Relaxed structures: I4/mcm Ta2Si(101) on Fddd TiGe2(111)

1 cell of Ta2Si(101) on 1 of TiGe2(111), with [11-1] along [1-10]; the film is strained by +0.2% and −1.1% in the plane and +0.5% along its normal. The learned potential PET-MAD placed the film on the substrate, for up to three pairs of terminations. DFT then relaxed up to 6 Å on each side of the interface, with the rest of the substrate held and the rest of the film rigid, and the same atoms of each slab alone.

The interface (12 Ge, 6 Si, 12 Ta and 6 Ti atoms), relaxed in r2SCAN+rVV10:
36
Lattice="4.9729 0 0 1.2647 4.8769 0 0 0 35.84" pbc="T T F"
Ge 1.297 2.634 6.778
Ge 2.732 0.472 7.419
Ti 3.845 2.826 7.843
Ti 1.393 4.829 8.73
Ge 1.385 2.207 9.227
Ge 3.841 4.207 10.031
Ge 3.865 1.59 10.381
Ge 1.351 3.562 11.394
Ti 1.341 0.946 11.677
Ti 3.819 2.884 12.663
Ge 3.77 0.32 13.015
Ge 1.302 2.26 13.934
Ge 2.593 4.477 14.256
Ge 3.808 1.595 15.347
Ti 5.014 3.908 15.706
Ti 1.314 0.986 16.36
Ge 2.423 3.243 16.822
Ge 4.619 0.156 18.084
Ta 3.427 4.509 18.914
Si 3.404 1.956 19.164
Ta 0.926 2.521 19.244
Ta 4.667 0.228 20.831
Si 2.172 1.012 21.114
Ta 3.462 3.265 21.454
Ta 0.912 2.595 22.739
Si 2.204 4.862 23.094
Ta 3.414 0.659 23.416
Ta 3.448 3.184 24.681
Si 5.935 3.901 25.048
Ta 1.014 1.287 25.392
Ta 3.404 0.662 26.657
Si 4.686 2.898 26.962
Ta 2.219 3.643 27.342
Ta 1.028 1.278 28.484
Ta 4.833 4.364 29.049
Si 3.502 2.049 29.135

The slab of Fddd TiGe2(111) alone (12 Ge and 6 Ti atoms), relaxed in r2SCAN+rVV10:
18
Lattice="4.9729 0 0 1.2647 4.8769 0 0 0 24" pbc="T T F"
Ge 1.297 2.634 6.602
Ge 2.732 0.472 7.244
Ti 3.845 2.826 7.667
Ti 1.393 4.829 8.555
Ge 1.385 2.207 9.051
Ge 3.841 4.207 9.855
Ge 3.865 1.59 10.205
Ge 1.351 3.562 11.218
Ti 1.341 0.946 11.501
Ti 3.792 2.893 12.494
Ge 3.766 0.281 12.794
Ge 1.294 2.231 13.796
Ge 2.547 4.483 14.159
Ge 3.759 1.638 14.962
Ti 5.005 3.889 15.435
Ti 1.294 1.067 16.311
Ge 2.408 3.441 16.793
Ge 3.84 1.317 17.41

The strained slab of I4/mcm Ta2Si(101) alone (6 Si and 12 Ta atoms), relaxed in r2SCAN+rVV10:
18
Lattice="4.9729 0 0 1.2647 4.8769 0 0 0 24" pbc="T T F"
Si 3.389 1.923 6.904
Ta 3.313 4.489 6.991
Ta 0.9 2.65 7.521
Ta 4.621 0.287 8.665
Si 2.148 1.031 9.082
Ta 3.447 3.266 9.364
Ta 0.871 2.632 10.704
Si 0.912 0.01 10.993
Ta 3.399 0.695 11.353
Ta 3.438 3.227 12.614
Si 5.925 3.943 12.98
Ta 1.004 1.329 13.325
Ta 3.394 0.705 14.59
Si 4.675 2.94 14.895
Ta 2.209 3.686 15.275
Ta 1.018 1.321 16.417
Ta 4.823 4.407 16.982
Si 3.492 2.092 17.068
